Relaxed surfaces of Zr2CO (Fd-3m)

Miller indices refer to the conventional cell with roughly a = 9.3 Å. A slab's termination, or an adsorbate's site, needn't be the most stable one. Unless it was free, the lattice is the bulk crystal's, which may come from another functional.

A (100) slab (12 C, 12 O and 24 Zr atoms), relaxed in r2SCAN:
48
Lattice="6.5915 0 0 0 6.5915 0 0 0 26.7792" pbc="T T F"
C 3.318 0 7.481
C 6.57 0 7.481
O 3.357 3.296 7.568
O 6.53 3.296 7.568
Zr 4.944 1.523 7.699
Zr 1.648 1.565 7.681
Zr 1.648 5.027 7.681
Zr 4.944 5.069 7.699
Zr 0.084 0 9.869
Zr 3.212 0 9.869
C 1.648 1.652 9.888
O 4.944 1.663 9.863
C 1.648 4.939 9.888
O 4.944 4.929 9.863
Zr 0.093 3.296 9.953
Zr 3.203 3.296 9.953
Zr 1.648 1.731 12.147
Zr 1.648 4.86 12.147
C 0.004 3.296 12.235
C 3.292 3.296 12.235
O 0.021 0 12.259
O 3.275 0 12.259
Zr 4.944 1.737 12.287
Zr 4.944 4.855 12.287
O 1.648 1.627 14.52
C 4.944 1.644 14.544
Zr 3.385 3.296 14.492
Zr 6.503 3.296 14.492
C 4.944 4.947 14.544
O 1.648 4.965 14.52
Zr 3.379 0 14.633
Zr 6.508 0 14.633
Zr 4.944 1.555 16.826
Zr 4.944 5.036 16.826
C 3.3 0 16.891
C 6.587 0 16.891
Zr 1.648 1.564 16.91
O 3.311 3.296 16.916
O 6.577 3.296 16.916
Zr 1.648 5.028 16.91
Zr 0.083 0 19.098
Zr 3.213 0 19.098
Zr 0.125 3.296 19.08
Zr 3.171 3.296 19.08
O 4.944 1.709 19.211
O 4.944 4.882 19.211
C 1.648 1.67 19.299
C 1.648 4.922 19.299

A (311) slab (16 C, 16 O and 32 Zr atoms), relaxed in r2SCAN with the first 25 atoms held:
64
Lattice="6.5915 0 0 -3.2957 10.9308 0 0 0 26.8877" pbc="T T F"
Zr 4.944 4.58 11.639
Zr -0.09 9.964 11.601
Zr 3.386 9.964 11.601
Zr 1.648 4.526 11.754
C 1.648 0.497 12.361
O 4.944 0.497 12.361
C 0 5.962 12.361
C 3.296 5.962 12.361
Zr -1.648 7.399 12.968
Zr 0.09 1.96 13.121
Zr 3.206 1.96 13.121
Zr 1.648 7.345 13.083
C 1.648 3.478 13.766
O 4.944 3.478 13.766
O 0 8.943 13.766
O 3.296 8.943 13.766
Zr 0.09 4.996 14.412
Zr 3.206 4.996 14.412
Zr -1.648 10.542 14.45
Zr 1.648 10.488 14.565
C 0 0.994 15.172
C 3.296 0.994 15.172
O -1.648 6.459 15.172
C 1.648 6.459 15.172
Zr 1.648 2.43 15.779
Zr -0.042 1.067 7.631
Zr 3.365 1.119 7.614
C 4.946 2.567 8.139
O 1.645 2.565 8.205
O 0.118 8.139 8.471
Zr 1.615 9.537 8.782
Zr -1.571 9.414 8.881
Zr -0.11 3.931 9.009
Zr 3.397 3.938 8.997
O 1.651 5.402 9.548
C 4.92 5.464 9.466
C -0.003 10.918 9.544
C -3.277 10.922 9.552
Zr 4.959 1.423 10.213
Zr -0.106 6.884 10.188
Zr 1.647 1.385 10.274
Zr 3.338 6.86 10.287
C -1.648 8.433 10.924
O -0.007 2.975 10.97
O 3.3 2.994 10.961
O 1.636 8.504 11.034
Zr 3.202 7.943 15.843
Zr 0.103 7.938 15.872
Zr 4.949 2.446 16.017
O -0.052 4.049 16.493
O 3.361 4.05 16.463
O -1.654 9.35 16.541
C 1.674 9.467 16.597
Zr -1.603 5.594 17.174
Zr 1.646 5.55 17.174
Zr 3.329 0.151 17.278
Zr 6.497 0.144 17.471
O 1.633 1.289 17.669
C 4.903 1.422 17.817
C 3.333 6.897 17.942
C -0.004 6.892 17.992
Zr -1.7 8.372 18.468
Zr 1.715 8.4 18.519
O 3.38 9.64 19.112

A (310) slab (28 C, 28 O and 56 Zr atoms), relaxed in r2SCAN:
112
Lattice="9.3218 0 0 0 14.739 0 0 0 25.3173" pbc="T T F"
Zr 0.005 6.828 7.576
C 2.089 6.828 7.578
Zr 4.776 14.196 7.648
O 6.849 14.252 7.733
C 4.696 1.531 8.218
C 9.274 8.897 8.227
Zr 2.317 8.805 8.324
O 4.671 9.007 8.346
Zr 2.354 1.488 8.397
Zr 6.976 1.524 8.42
O 0.071 1.624 8.351
Zr 6.927 8.935 8.431
C 6.985 3.699 8.916
C 7.022 11.024 8.945
Zr 4.774 3.573 9.084
O 2.428 3.661 9.087
Zr 9.238 3.686 9.065
Zr 9.247 10.925 9.079
O 2.234 11.103 9.11
Zr 4.705 11.07 9.082
Zr 2.312 5.936 9.47
C 0.01 5.908 9.637
Zr 7.002 13.146 9.638
Zr 2.407 13.301 9.617
Zr 6.972 5.795 9.713
C 4.697 13.294 9.669
O 4.621 5.791 9.802
O 0.071 13.179 9.78
C 2.334 0.72 10.441
Zr 4.587 0.697 10.419
O 7.016 0.774 10.432
Zr 0.049 8.048 10.41
C 2.332 8.068 10.406
Zr 0.097 0.737 10.46
Zr 4.576 8.122 10.47
O 6.99 8.167 10.467
Zr 2.275 2.878 11.243
C 0.014 2.959 11.156
O 4.681 2.968 11.174
Zr 7.073 3.048 11.205
Zr 2.399 10.252 11.242
C 4.653 10.332 11.171
O 9.309 10.324 11.163
Zr 6.92 10.41 11.219
Zr 9.281 5.173 11.789
Zr 4.727 12.546 11.804
O 2.316 5.157 11.949
C 6.998 5.188 11.882
O 2.339 12.534 11.901
C 7.003 12.561 11.89
Zr 4.712 5.207 12.026
Zr 9.261 12.573 12.006
Zr 2.267 0.07 12.6
Zr 2.41 7.436 12.598
C 0.008 0 12.652
O 4.67 0.002 12.665
Zr 6.928 7.299 12.717
O 0.009 7.367 12.653
C 4.669 7.37 12.665
Zr 7.071 14.672 12.719
Zr 0.051 2.163 13.291
Zr 4.6 9.536 13.311
C 2.337 2.181 13.435
O 6.977 2.212 13.369
C 2.342 9.547 13.428
O 7 9.574 13.417
Zr 4.62 2.197 13.528
Zr 0.066 9.563 13.514
Zr 2.412 4.321 14.112
O 0.02 4.401 14.143
Zr 6.935 4.491 14.074
Zr 2.26 11.699 14.099
C 9.314 11.776 14.147
Zr 7.06 11.857 14.076
C 4.675 4.41 14.161
O 4.648 11.784 14.155
Zr 9.237 13.987 14.847
O 2.355 6.596 14.886
Zr 4.758 6.632 14.858
C 6.995 6.65 14.876
Zr 9.248 6.673 14.898
O 2.33 13.942 14.851
C 6.993 14.041 14.911
Zr 4.71 14.061 14.908
O 9.282 1.578 15.515
O 4.731 8.93 15.537
Zr 2.311 1.575 15.605
C 0.036 8.814 15.648
C 4.671 1.461 15.68
Zr 7.068 8.808 15.7
Zr 2.341 8.962 15.679
Zr 6.973 1.433 15.847
O 7.088 3.708 16.23
Zr 0.113 3.797 16.233
Zr 0.044 11.039 16.235
O 6.895 11.005 16.208
Zr 4.586 11.184 16.238
Zr 4.577 3.684 16.253
C 2.324 3.67 16.401
C 2.361 11.085 16.372
Zr 2.315 5.846 16.897
Zr 7.015 5.881 16.921
Zr 2.266 13.174 16.886
O 4.732 5.745 16.967
O 0.01 13.101 16.972
Zr 6.978 13.304 16.994
C 0.035 5.838 17.1
C 4.613 13.211 17.09
O 2.188 7.857 17.584
Zr 4.666 0.542 17.742
C 6.75 0.541 17.739
Zr 0.115 7.913 17.67

A (511) slab (24 C, 24 O and 48 Zr atoms), relaxed in r2SCAN with the first 37 atoms held:
96
Lattice="6.5915 0 0 -3.2957 17.1252 0 0 0 25.352" pbc="T T F"
C 1.648 0.951 10.676
O 4.944 0.951 10.676
O 0 9.514 10.676
O 3.296 9.514 10.676
Zr -1.648 11.203 11.088
Zr 0.09 2.52 11.186
Zr 3.206 2.52 11.186
Zr 1.648 11.169 11.21
C 1.648 4.123 11.573
O 4.944 4.123 11.573
C 0 12.685 11.573
C 3.296 12.685 11.573
Zr -1.648 14.202 11.936
Zr 0.09 5.726 11.961
Zr 3.206 5.726 11.961
Zr 1.648 14.167 12.058
C 1.648 7.294 12.47
O 4.944 7.294 12.47
O 0 15.857 12.47
O 3.296 15.857 12.47
Zr 1.648 0.421 12.882
Zr 4.944 0.386 13.004
Zr 0.09 8.862 12.98
Zr 3.206 8.862 12.98
C 0 1.903 13.367
C 3.296 1.903 13.367
O -1.648 10.465 13.367
C 1.648 10.465 13.367
Zr 1.648 3.419 13.73
Zr 0.09 12.068 13.754
Zr 3.206 12.068 13.754
Zr 4.944 3.385 13.852
O 0 5.074 14.264
O 3.296 5.074 14.264
O -1.648 13.637 14.264
C 1.648 13.637 14.264
Zr 1.648 6.763 14.676
Zr -0.059 7.09 7.678
Zr 3.354 7.09 7.678
Zr -1.648 15.657 7.653
Zr 1.648 15.68 7.716
C -1.648 8.622 7.947
C 3.319 0.043 7.966
C 6.568 0.043 7.966
O 1.648 8.632 8.014
Zr 1.648 1.505 8.545
Zr 4.944 1.472 8.567
Zr -0.104 10.113 8.584
Zr 3.4 10.113 8.584
C -1.648 11.707 8.789
O 1.648 11.63 8.935
O -0.071 3.131 8.953
O 3.367 3.131 8.953
Zr 4.944 4.84 9.2
Zr -0.068 13.22 9.331
Zr 3.363 13.22 9.331
Zr 1.648 4.752 9.364
C -0.001 6.298 9.767
C 3.297 6.298 9.767
C -1.648 14.861 9.757
O 1.648 14.972 9.818
Zr 1.648 7.801 10.241
Zr 4.944 7.824 10.178
Zr -0.097 16.469 10.199
Zr 3.393 16.469 10.199
Zr 4.944 6.745 14.736
Zr 0.11 15.205 14.71
Zr 3.186 15.205 14.71
C -0.013 8.275 15.195
C 3.309 8.275 15.195
O -1.648 16.743 15.206
C 1.648 16.838 15.174
Zr 1.648 9.756 15.645
Zr -0.091 1.35 15.659
Zr 3.387 1.35 15.659
Zr -1.648 9.804 15.817
O 1.648 2.923 16.038
O -0.061 11.476 15.985
O 3.357 11.476 15.985
C 4.944 2.898 16.135
Zr -0.108 4.468 16.352
Zr 3.404 4.468 16.352
Zr -1.648 13.13 16.388
Zr 1.648 13.087 16.392
O 1.648 5.883 16.841
C 4.944 5.923 16.965
C -0.028 14.523 16.954
C 3.324 14.523 16.954
Zr 1.648 16.182 17.249
Zr -0.057 7.635 17.329
Zr 3.352 7.635 17.329
Zr -1.648 16.125 17.256
O 0.06 0.324 17.588
O 3.235 0.324 17.588
O 1.648 8.812 17.649
C -1.648 8.949 17.703

A (511) slab (24 C, 24 O and 48 Zr atoms), relaxed in r2SCAN with the first 39 atoms held:
96
Lattice="6.5915 0 0 -3.2957 17.1252 0 0 0 26.6364" pbc="T T F"
Zr 0.09 2.52 11.186
Zr 3.206 2.52 11.186
Zr 1.648 11.169 11.21
C 1.648 4.123 11.573
O 4.944 4.123 11.573
C 0 12.685 11.573
C 3.296 12.685 11.573
Zr -1.648 14.202 11.936
Zr 0.09 5.726 11.961
Zr 3.206 5.726 11.961
Zr 1.648 14.167 12.058
C 1.648 7.294 12.47
O 4.944 7.294 12.47
O 0 15.857 12.47
O 3.296 15.857 12.47
Zr 1.648 0.421 12.882
Zr 4.944 0.386 13.004
Zr 0.09 8.862 12.98
Zr 3.206 8.862 12.98
C 0 1.903 13.367
C 3.296 1.903 13.367
O -1.648 10.465 13.367
C 1.648 10.465 13.367
Zr 1.648 3.419 13.73
Zr 0.09 12.068 13.754
Zr 3.206 12.068 13.754
Zr 4.944 3.385 13.852
O 0 5.074 14.264
O 3.296 5.074 14.264
O -1.648 13.637 14.264
C 1.648 13.637 14.264
Zr 1.648 6.763 14.676
Zr 4.944 6.729 14.798
Zr 0.09 15.205 14.774
Zr 3.206 15.205 14.774
C 0 8.245 15.161
C 3.296 8.245 15.161
O -1.648 16.808 15.161
C 1.648 16.808 15.161
Zr -1.648 15.701 7.683
Zr 1.648 15.736 7.76
C 3.316 0.084 7.985
C 6.571 0.084 7.985
Zr 1.648 1.547 8.57
Zr 4.944 1.515 8.598
O -0.054 3.204 8.883
O 3.35 3.204 8.883
C -1.648 11.844 9.025
O 1.648 11.958 9.171
Zr -0.045 13.156 9.294
Zr 3.341 13.156 9.294
Zr 1.648 4.82 9.454
Zr 4.944 4.849 9.496
C -0.018 6.37 9.692
C 3.314 6.37 9.692
C -1.648 14.894 9.758
O 1.648 15.02 9.837
Zr -0.091 16.506 10.227
Zr 3.387 16.506 10.227
Zr 1.648 7.825 10.307
Zr 4.944 7.772 10.304
C 1.648 0.96 10.699
O 4.944 0.973 10.694
O -0.067 9.448 10.796
O 3.363 9.448 10.796
Zr -1.648 11.096 10.954
Zr 1.648 9.738 15.53
Zr -0.082 1.362 15.649
Zr 3.378 1.362 15.649
Zr -1.648 9.717 15.604
O 1.648 2.985 16.038
O -0.002 11.397 16.025
O 3.298 11.397 16.025
C 4.944 2.918 16.143
Zr -0.111 4.488 16.382
Zr 3.407 4.488 16.382
Zr -1.648 13.062 16.52
Zr 1.648 13.09 16.463
O 1.648 5.985 16.929
C 4.944 5.991 17.029
C 0.007 14.585 16.959
C 3.288 14.585 16.959
Zr -0.08 7.627 17.296
Zr 3.375 7.627 17.296
Zr 1.648 16.269 17.369
Zr -1.648 16.144 17.532
O 0.072 0.383 17.561
O 3.223 0.383 17.561
C -1.648 9.142 17.92
O 1.648 9.179 17.863
Zr -0.114 10.766 18.111
Zr 3.409 10.766 18.111
O 1.648 12.227 18.676
C -1.648 12.247 18.752
Zr -0.054 13.784 19.016
Zr 3.35 13.784 19.016

A (111) slab (8 C, 8 O and 16 Zr atoms), relaxed in r2SCAN with the first 12 atoms held:
32
Lattice="6.5915 0 0 -3.2957 5.7084 0 0 0 25.7639" pbc="T T F"
Zr 4.944 0.951 11.426
Zr 1.648 0.848 11.5
Zr -0.09 3.857 11.5
Zr 3.386 3.857 11.5
O 0 1.903 12.882
O 3.296 1.903 12.882
C -1.648 4.757 12.882
O 1.648 4.757 12.882
Zr 1.648 2.854 14.337
Zr -1.648 2.958 14.264
Zr -3.206 5.657 14.264
Zr -0.09 5.657 14.264
C 4.875 0.912 7.725
O 1.633 0.976 7.876
O 0.014 3.78 7.876
Zr -0.099 1.846 8.623
Zr 3.331 1.812 8.77
Zr -1.582 4.795 8.834
Zr 1.587 4.833 8.77
C 3.301 0.003 10.176
C 6.584 0 10.19
C 4.94 2.848 10.19
O 1.646 2.853 10.355
O 4.935 0.946 15.437
C 1.646 0.943 15.575
C -0.008 3.808 15.575
C 3.29 3.802 15.593
Zr 0.023 1.916 16.78
Zr -1.61 4.779 16.908
Zr 3.181 1.886 16.951
Zr 1.576 4.666 16.951
O 3.367 0.041 17.918

A (211) slab (24 C, 24 O and 48 Zr atoms), relaxed in r2SCAN with the first 40 atoms held:
96
Lattice="6.5915 0 0 0 16.1458 0 0 0 28.3196" pbc="T T F"
Zr 4.944 1.309 12.153
Zr 1.648 1.236 12.257
O 1.648 5.382 12.257
C 4.944 5.382 12.257
Zr 1.648 9.528 12.257
C 1.648 13.455 12.257
O 4.944 13.455 12.257
Zr 4.944 9.455 12.361
O 0 2.691 13.208
O 3.296 2.691 13.208
C 0 10.764 13.208
C 3.296 10.764 13.208
Zr 0.09 14.837 13.157
Zr 3.206 14.837 13.157
Zr 3.386 6.691 13.26
Zr 6.502 6.691 13.26
Zr 1.648 12.073 14.056
C 1.648 0 14.16
O 4.944 0 14.16
Zr 4.944 4.146 14.16
O 1.648 8.073 14.16
C 4.944 8.073 14.16
Zr 4.944 11.999 14.16
Zr 1.648 4.073 14.263
C 0 5.382 15.111
C 3.296 5.382 15.111
Zr 3.386 9.455 15.059
Zr 6.502 9.455 15.059
O 0 13.455 15.111
O 3.296 13.455 15.111
Zr 0.09 1.309 15.163
Zr 3.206 1.309 15.163
Zr 4.944 6.691 15.959
C 1.648 2.691 16.063
O 4.944 2.691 16.063
Zr 1.648 6.617 16.063
O 1.648 10.764 16.063
C 4.944 10.764 16.063
Zr 1.648 14.91 16.063
Zr 4.944 14.837 16.166
Zr 0.049 6.779 7.673
Zr 3.239 6.817 7.685
O 3.211 2.789 7.849
Zr 1.698 4.167 8.338
Zr 4.881 4.028 8.457
C 1.652 8.155 8.463
O 4.954 8.154 8.508
Zr 3.393 1.359 9.37
C 3.301 5.376 9.392
C 6.586 5.377 9.37
Zr 6.565 1.389 9.534
Zr 0.11 9.351 9.548
Zr 3.2 9.36 9.539
O 6.498 13.574 9.74
C 4.943 2.704 10.347
Zr 4.954 6.626 10.345
Zr 1.635 6.661 10.29
O 4.942 10.697 10.343
C 1.674 10.771 10.272
Zr 4.991 14.869 10.32
Zr 1.593 14.765 10.385
O 1.658 2.724 10.501
Zr 3.373 4.066 11.247
Zr 6.524 4.095 11.224
Zr 0.107 12.052 11.23
C 3.294 -0.001 11.295
O 0.014 8.066 11.311
O 3.296 8.086 11.3
Zr 3.254 12.018 11.328
C 0.005 16.138 11.296
O 0.04 8.167 16.916
O 3.238 8.173 16.891
C 3.298 0.005 17.038
C 6.591 0.011 17.043
Zr 3.282 4.186 17.036
Zr 3.388 12.107 16.984
Zr 6.491 12.089 17.012
Zr 0.089 4.162 17.22
O 4.968 5.276 17.624
C 1.71 5.37 17.727
Zr 1.602 9.536 17.872
Zr 4.945 9.511 17.87
O 1.649 13.353 17.912
Zr 1.586 1.31 18.007
C 4.918 13.473 17.983
Zr 5.003 1.303 18.079
O 6.588 2.586 18.581
C 0.004 10.681 18.908
C 3.253 10.699 18.853
Zr 6.536 14.908 18.974
Zr 3.396 14.91 19.127
O 1.65 15.977 19.534
Zr 1.7 12.056 19.643
Zr 4.874 12.08 19.696
C 4.987 16.094 19.678
O 3.21 13.189 20.49

A (111) slab (8 C, 8 O and 16 Zr atoms), relaxed in r2SCAN with the first 16 atoms held:
32
Lattice="6.5915 0 0 -3.2957 5.7084 0 0 0 24.3817" pbc="T T F"
Zr 4.944 0.951 10.044
Zr 1.648 0.848 10.118
Zr -0.09 3.857 10.118
Zr 3.386 3.857 10.118
O 0 1.903 11.5
O 3.296 1.903 11.5
C -1.648 4.757 11.5
O 1.648 4.757 11.5
Zr -1.648 2.958 12.882
Zr -3.206 5.657 12.882
Zr -0.09 5.657 12.882
Zr 1.648 2.854 12.955
C 1.648 0.951 14.191
O 4.944 0.951 14.191
C 0 3.806 14.191
C 3.296 3.806 14.191
Zr -0.026 1.888 7.548
Zr 3.321 1.888 7.548
Zr -1.648 4.757 7.519
Zr 1.648 4.786 7.548
C 0.001 0 8.802
C 3.295 0 8.802
C -1.648 2.855 8.802
O 1.648 2.854 8.949
Zr -1.648 4.757 15.625
Zr 0.056 1.935 15.729
Zr 3.24 1.935 15.729
Zr 1.648 4.692 15.729
O -1.648 2.856 16.51
O -3.294 5.707 16.51
O -0.002 5.707 16.51
C 1.648 2.854 16.668
